Relaxed structures from a DFT study of CF3I adsorbed on α-cristobalite SiO2(101) with 4.9 single silanols per nm²

They can include metastable forms and reference structures, such as a clean host or a free molecule. Learned potentials proposed many of the starting structures, and made any amorphous part.

A slab (CF3H16IO64Si32), relaxed in r2SCAN+rVV10 with the first 40 atoms held:
117
Lattice="12.8567 0 0 -2.0524 12.6918 0 0 0 25" pbc="T T F"
H 7.08 2.814 5
H 3.353 5.987 5
H -0.375 9.16 5
H 8.755 12.333 5
H 1.73 0.184 5.474
H 10.859 3.357 5.474
H 7.132 6.53 5.474
H 3.405 9.703 5.474
O 5.86 1.102 6.332
O 2.133 4.275 6.332
O 11.262 7.448 6.332
O 7.535 10.621 6.332
Si 6.589 2.542 6.355
Si 2.862 5.715 6.355
Si -0.866 8.888 6.355
Si 8.264 12.061 6.355
Si 2.254 0.294 6.843
O 9.267 0.518 6.773
Si 11.383 3.467 6.843
O 5.539 3.691 6.773
Si 7.656 6.64 6.843
O 1.812 6.864 6.773
Si 3.929 9.813 6.843
O 10.941 10.037 6.773
O 0 2.816 6.898
O 9.129 5.989 6.898
O 5.402 9.162 6.898
O 1.675 12.335 6.898
Si 5.232 0.017 7.345
O 2.383 1.84 7.29
Si 1.505 3.19 7.345
O 11.512 5.013 7.29
Si 10.634 6.363 7.345
O 7.785 8.186 7.29
Si 6.907 9.536 7.345
O 4.058 11.358 7.29
O 7.806 2.577 7.414
O 4.078 5.75 7.414
O 0.351 8.923 7.414
O 9.48 12.096 7.414
Si 9.107 1.719 7.851
O 10.407 2.677 7.863
Si 5.378 4.891 7.852
O 6.678 5.848 7.863
Si 1.65 8.064 7.854
O 2.952 9.02 7.864
Si 10.781 11.239 7.851
O -0.775 12.195 7.863
O 5.25 0.66 8.822
O 1.527 3.838 8.82
O 10.647 7.011 8.823
O 6.902 10.173 8.829
O 8.934 1.139 9.348
O 5.194 4.299 9.344
O 1.455 7.487 9.35
O 10.596 10.666 9.351
O 0.059 2.192 10.239
O 9.16 5.383 10.243
O 1.733 11.702 10.246
Si 4.568 0.428 10.261
Si 0.847 3.607 10.259
Si 9.97 6.784 10.265
O 5.439 8.557 10.296
Si 6.236 9.965 10.283
O 3.552 1.642 10.582
O -0.168 4.818 10.583
O 8.967 8.003 10.606
O 5.248 11.197 10.622
Si 9.404 1.389 10.878
Si 5.66 4.529 10.879
Si 1.927 7.7 10.887
Si 11.072 10.893 10.883
O 7.129 3.921 11.15
O 3.392 7.079 11.137
O -0.32 10.277 11.146
O 10.867 0.773 11.164
O 9.528 2.961 11.21
O 5.778 6.101 11.215
O 2.051 9.268 11.249
O -1.665 12.461 11.244
O 5.72 0.458 11.394
Si 12.418 1.148 11.383
O 2.005 3.628 11.389
Si 8.673 4.32 11.373
O 11.129 6.793 11.394
Si 4.934 7.468 11.395
O 7.415 9.987 11.392
Si 1.23 10.649 11.381
Si 3.327 2.762 11.735
Si -0.404 5.929 11.74
Si 8.739 9.133 11.743
O 8.332 0.641 11.832
O 4.6 3.753 11.828
O 0.864 6.928 11.835
O 10.013 10.123 11.834
Si 5.012 12.331 11.759
O -0.181 1.823 12.844
O 8.912 4.974 12.845
O 1.464 11.32 12.847
O 5.132 8.066 12.889
O 2.967 2.035 13.149
O -0.76 5.194 13.15
H 0.735 1.792 13.156
H 9.82 4.934 13.174
H 6.038 8.116 13.218
O 8.405 8.45 13.187
H 2.354 11.236 13.212
O 4.672 11.673 13.205
H 3.389 1.19 13.34
H -0.367 4.33 13.319
H 8.832 7.613 13.398
H 5.377 11.225 13.683
F 9.938 1.904 14.082
I 8.146 11.743 14.638
C 9.511 1.071 15.024
F 8.184 1.105 15.053
F 9.973 1.492 16.198

A slab (CF3H16IO64Si32), relaxed in r2SCAN+rVV10 with the first 40 atoms held:
117
Lattice="12.8567 0 0 -2.0524 12.6918 0 0 0 25" pbc="T T F"
H 7.08 2.814 5
H 3.353 5.987 5
H -0.375 9.16 5
H 8.755 12.333 5
H 1.73 0.184 5.474
H 10.859 3.357 5.474
H 7.132 6.53 5.474
H 3.405 9.703 5.474
O 5.86 1.102 6.332
O 2.133 4.275 6.332
O 11.262 7.448 6.332
O 7.535 10.621 6.332
Si 6.589 2.542 6.355
Si 2.862 5.715 6.355
Si -0.866 8.888 6.355
Si 8.264 12.061 6.355
Si 2.254 0.294 6.843
O 9.267 0.518 6.773
Si 11.383 3.467 6.843
O 5.539 3.691 6.773
Si 7.656 6.64 6.843
O 1.812 6.864 6.773
Si 3.929 9.813 6.843
O 10.941 10.037 6.773
O 0 2.816 6.898
O 9.129 5.989 6.898
O 5.402 9.162 6.898
O 1.675 12.335 6.898
Si 5.232 0.017 7.345
O 2.383 1.84 7.29
Si 1.505 3.19 7.345
O 11.512 5.013 7.29
Si 10.634 6.363 7.345
O 7.785 8.186 7.29
Si 6.907 9.536 7.345
O 4.058 11.358 7.29
O 7.806 2.577 7.414
O 4.078 5.75 7.414
O 0.351 8.923 7.414
O 9.48 12.096 7.414
Si 10.781 11.237 7.85
Si 9.106 1.719 7.85
O 10.408 2.674 7.864
Si 5.378 4.891 7.853
O 6.679 5.848 7.863
Si 1.651 8.065 7.852
O 2.952 9.022 7.863
O -0.777 12.196 7.863
O 5.249 0.669 8.818
O 1.509 3.821 8.832
O 10.654 7.01 8.821
O 6.908 10.176 8.829
O 8.916 1.144 9.347
O 5.194 4.307 9.349
O 1.468 7.488 9.349
O 10.6 10.642 9.34
O 9.184 5.364 10.238
O 1.72 11.721 10.235
Si 4.565 0.441 10.255
O 0.052 2.21 10.312
Si 0.849 3.619 10.286
Si 9.969 6.779 10.258
O 5.459 8.548 10.289
Si 6.249 9.96 10.285
O 3.554 1.658 10.58
O -0.15 4.844 10.614
O 8.952 7.989 10.583
O 5.25 11.182 10.628
Si 9.388 1.374 10.879
Si 5.669 4.533 10.883
Si 1.947 7.722 10.88
Si 11.076 10.864 10.872
O 10.85 0.74 11.134
O 7.139 3.922 11.142
O 3.405 7.091 11.145
O -0.309 10.265 11.138
O 9.528 2.942 11.234
O 5.787 6.102 11.232
O 2.08 9.293 11.223
O -1.672 12.438 11.212
O 5.719 0.462 11.386
Si 12.396 1.109 11.387
O 2.016 3.642 11.408
Si 8.685 4.311 11.373
O 11.125 6.807 11.391
Si 4.951 7.473 11.4
O 7.424 9.982 11.4
Si 1.236 10.66 11.369
Si 3.336 2.768 11.743
Si 8.741 9.107 11.741
O 8.321 0.626 11.834
O 4.613 3.755 11.835
Si -0.393 5.977 11.75
O 0.875 6.973 11.835
O 10.025 10.085 11.822
Si 5 12.319 11.759
O 8.919 4.982 12.839
O 1.47 11.327 12.836
O -0.267 1.678 12.905
O 5.154 8.092 12.886
H 0.646 1.695 13.225
O 2.982 2.035 13.154
H 9.82 4.927 13.184
O -0.75 5.292 13.184
H 6.059 8.132 13.219
O 8.408 8.385 13.161
H 2.371 11.267 13.183
O 4.631 11.662 13.198
H 3.412 1.195 13.345
H 8.807 7.526 13.334
H -0.17 4.607 13.526
H 5.243 11.045 13.609
I 8.711 12.253 14.622
F 6.644 10.201 14.814
C 7.555 10.752 15.647
F 8.325 9.774 16.101
F 6.889 11.28 16.67

A slab (CF3H16IO64Si32), relaxed in r2SCAN+rVV10 with the first 40 atoms held:
117
Lattice="12.8567 0 0 -2.0524 12.6918 0 0 0 25" pbc="T T F"
H 7.08 2.814 5
H 3.353 5.987 5
H -0.375 9.16 5
H 8.755 12.333 5
H 1.73 0.184 5.474
H 10.859 3.357 5.474
H 7.132 6.53 5.474
H 3.405 9.703 5.474
O 5.86 1.102 6.332
O 2.133 4.275 6.332
O 11.262 7.448 6.332
O 7.535 10.621 6.332
Si 6.589 2.542 6.355
Si 2.862 5.715 6.355
Si -0.866 8.888 6.355
Si 8.264 12.061 6.355
Si 2.254 0.294 6.843
O 9.267 0.518 6.773
Si 11.383 3.467 6.843
O 5.539 3.691 6.773
Si 7.656 6.64 6.843
O 1.812 6.864 6.773
Si 3.929 9.813 6.843
O 10.941 10.037 6.773
O 0 2.816 6.898
O 9.129 5.989 6.898
O 5.402 9.162 6.898
O 1.675 12.335 6.898
Si 5.232 0.017 7.345
O 2.383 1.84 7.29
Si 1.505 3.19 7.345
O 11.512 5.013 7.29
Si 10.634 6.363 7.345
O 7.785 8.186 7.29
Si 6.907 9.536 7.345
O 4.058 11.358 7.29
O 7.806 2.577 7.414
O 4.078 5.75 7.414
O 0.351 8.923 7.414
O 9.48 12.096 7.414
Si 9.107 1.719 7.85
O 10.407 2.677 7.863
Si 5.378 4.891 7.852
O 6.678 5.849 7.863
Si 1.65 8.064 7.853
O 2.952 9.02 7.864
Si 10.781 11.239 7.851
O -0.775 12.195 7.863
O 5.249 0.661 8.822
O 1.526 3.838 8.82
O 10.645 7.011 8.823
O 6.902 10.175 8.828
O 8.934 1.136 9.347
O 5.194 4.299 9.344
O 1.457 7.487 9.349
O 10.596 10.664 9.35
O 0.054 2.197 10.242
O 9.158 5.387 10.247
O 1.729 11.707 10.246
Si 4.566 0.432 10.26
Si 0.846 3.61 10.26
Si 9.969 6.787 10.266
O 5.44 8.559 10.295
Si 6.236 9.968 10.281
O 3.553 1.648 10.581
O -0.166 4.825 10.583
O 8.968 8.007 10.607
O 5.247 11.199 10.62
Si 9.404 1.387 10.877
Si 5.66 4.532 10.879
Si 1.929 7.703 10.885
Si 11.073 10.894 10.881
O 3.393 7.081 11.137
O -0.32 10.277 11.145
O 10.866 0.772 11.166
O 9.528 2.961 11.203
O 7.128 3.921 11.15
O 5.78 6.104 11.212
O 2.055 9.273 11.242
O -1.663 12.463 11.236
O 5.719 0.461 11.394
Si 12.417 1.148 11.382
O 2.003 3.631 11.391
Si 8.673 4.319 11.373
O 11.128 6.796 11.395
Si 4.936 7.47 11.394
O 7.415 9.991 11.391
Si 1.23 10.651 11.379
Si 3.327 2.766 11.735
Si -0.402 5.936 11.741
Si 8.739 9.138 11.743
O 8.331 0.642 11.832
O 4.599 3.759 11.828
O 0.864 6.936 11.835
O 10.013 10.129 11.834
Si 5.01 12.332 11.758
O -0.179 1.814 12.846
O 8.912 4.965 12.849
O 1.465 11.318 12.847
O 5.135 8.068 12.889
O 2.97 2.039 13.149
H 0.738 1.78 13.158
H 9.821 4.922 13.177
O -0.754 5.203 13.152
H 6.041 8.117 13.216
O 8.404 8.458 13.187
H 2.357 11.235 13.209
O 4.667 11.673 13.203
H 3.401 1.2 13.345
H -0.343 4.35 13.332
H 8.841 7.629 13.408
H 5.368 11.216 13.678
F 9.942 1.918 14.064
I 8.153 11.762 14.643
F 8.187 1.125 15.04
C 9.514 1.092 15.013
F 9.975 1.523 16.183

A slab (CF3H16IO64Si32), relaxed in r2SCAN+rVV10 with the first 40 atoms held:
117
Lattice="12.8567 0 0 -2.0524 12.6918 0 0 0 25" pbc="T T F"
H 7.08 2.814 5
H 3.353 5.987 5
H -0.375 9.16 5
H 8.755 12.333 5
H 1.73 0.184 5.474
H 10.859 3.357 5.474
H 7.132 6.53 5.474
H 3.405 9.703 5.474
O 5.86 1.102 6.332
O 2.133 4.275 6.332
O 11.262 7.448 6.332
O 7.535 10.621 6.332
Si 6.589 2.542 6.355
Si 2.862 5.715 6.355
Si -0.866 8.888 6.355
Si 8.264 12.061 6.355
Si 2.254 0.294 6.843
O 9.267 0.518 6.773
Si 11.383 3.467 6.843
O 5.539 3.691 6.773
Si 7.656 6.64 6.843
O 1.812 6.864 6.773
Si 3.929 9.813 6.843
O 10.941 10.037 6.773
O 0 2.816 6.898
O 9.129 5.989 6.898
O 5.402 9.162 6.898
O 1.675 12.335 6.898
Si 5.232 0.017 7.345
O 2.383 1.84 7.29
Si 1.505 3.19 7.345
O 11.512 5.013 7.29
Si 10.634 6.363 7.345
O 7.785 8.186 7.29
Si 6.907 9.536 7.345
O 4.058 11.358 7.29
O 7.806 2.577 7.414
O 4.078 5.75 7.414
O 0.351 8.923 7.414
O 9.48 12.096 7.414
Si 10.782 11.239 7.849
Si 9.106 1.717 7.852
O 10.406 2.675 7.863
Si 5.377 4.891 7.853
O 6.679 5.847 7.864
Si 1.652 8.065 7.85
O 2.953 9.021 7.863
O -0.775 12.196 7.862
O 5.252 0.66 8.823
O 1.518 3.838 8.823
O 10.626 7 8.829
O 6.926 10.176 8.825
O 8.922 1.124 9.344
O 5.183 4.313 9.349
O 1.465 7.489 9.348
O 10.609 10.655 9.344
O 0.04 2.2 10.241
O 5.462 8.524 10.246
Si 4.58 0.428 10.266
Si 0.843 3.604 10.266
O 9.177 5.375 10.297
Si 9.966 6.787 10.285
Si 6.246 9.94 10.264
O 1.741 11.704 10.254
O 3.565 1.639 10.593
O -0.165 4.816 10.612
O 8.973 8.011 10.636
O 5.232 11.155 10.588
Si 9.395 1.349 10.878
Si 5.662 4.522 10.884
Si 1.949 7.709 10.878
Si 11.085 10.9 10.873
O 10.864 0.739 11.142
O 7.125 3.897 11.127
O 3.413 7.089 11.131
O 9.514 2.921 11.217
O 5.79 6.09 11.248
O 2.069 9.275 11.244
O -0.311 10.277 11.152
O -1.643 12.472 11.208
O 5.74 0.452 11.394
Si 12.408 1.136 11.37
O 2.004 3.616 11.394
Si 8.668 4.285 11.394
O 11.15 6.812 11.39
Si 4.96 7.467 11.376
O 7.395 9.963 11.401
Si 1.238 10.651 11.386
Si 3.329 2.757 11.744
Si -0.387 5.953 11.742
Si 5.01 12.276 11.739
O 8.337 0.574 11.828
O 4.599 3.754 11.835
O 0.894 6.934 11.83
Si 8.746 9.154 11.767
O 10.011 10.156 11.823
O -0.213 1.788 12.844
O 5.181 8.134 12.846
O 8.855 4.883 12.89
O 1.479 11.309 12.858
H 0.695 1.745 13.175
O 2.973 2.034 13.16
H 9.759 4.937 13.222
O -0.726 5.286 13.192
H 6.061 8.033 13.229
O 8.427 8.515 13.226
H 2.391 11.277 13.18
O 4.653 11.554 13.156
H 3.393 1.19 13.355
H -0.282 4.465 13.428
H 5.085 10.716 13.354
H 9.151 8.114 13.716
F -1.322 11.392 14.07
I -0.821 8.565 14.61
C -1.158 10.636 15.15
F -0.119 11.1 15.837
F 10.609 10.74 15.905
